Relaxed crystal structures

TlMnZrF7 (Cmcm), relaxed in r2SCAN+U:
{"group": "Cmcm", "cell": {"a": 6.679, "b": 10.962, "c": 8.299}, "sites": [["Tl", "4a", 0, 0, 0], ["Mn", "4c", 0, 0.3084, 0.25], ["Zr", "4c", 0, 0.6908, 0.25], ["F", "4c", 0, 0.5046, 0.25], ["F", "8f", 0, 0.2999, 0.506], ["F", "8g", 0.1828, 0.848, 0.25], ["F", "8g", 0.198, 0.1416, 0.25]]}

NaBeMnF5 (C2/c), relaxed in r2SCAN+U:
{"group": "C2/c", "cell": {"a": 6.576, "b": 8.775, "c": 7.326, "beta": 112.48}, "sites": [["Mn", "4a", 0, 0, 0], ["Na", "4e", 0, 0.3458, 0.25], ["Be", "4e", 0, 0.6829, 0.25], ["F", "4e", 0, 0.0969, 0.25], ["F", "8f", 0.1615, 0.5745, 0.4085], ["F", "8f", 0.1201, 0.7867, 0.1503]]}

NaBeMnF5 (P-1), relaxed in r2SCAN+U:
{"group": "P-1", "cell": {"a": 5.427, "b": 5.508, "c": 7.381, "alpha": 102.97, "beta": 103.65, "gamma": 106.07}, "sites": [["Mn", "1a", 0, 0, 0], ["Mn", "1b", 0, 0, 0.5], ["Na", "2i", 0.6417, 0.3299, 0.3062], ["Be", "2i", 0.3102, 0.6748, 0.2641], ["F", "2i", 0.8785, 0.0712, 0.2422], ["F", "2i", 0.5831, 0.743, 0.4326], ["F", "2i", 0.2719, 0.4064, 0.1197], ["F", "2i", 0.3147, 0.8949, 0.1665], ["F", "2i", 0.0866, 0.6528, 0.3678]]}
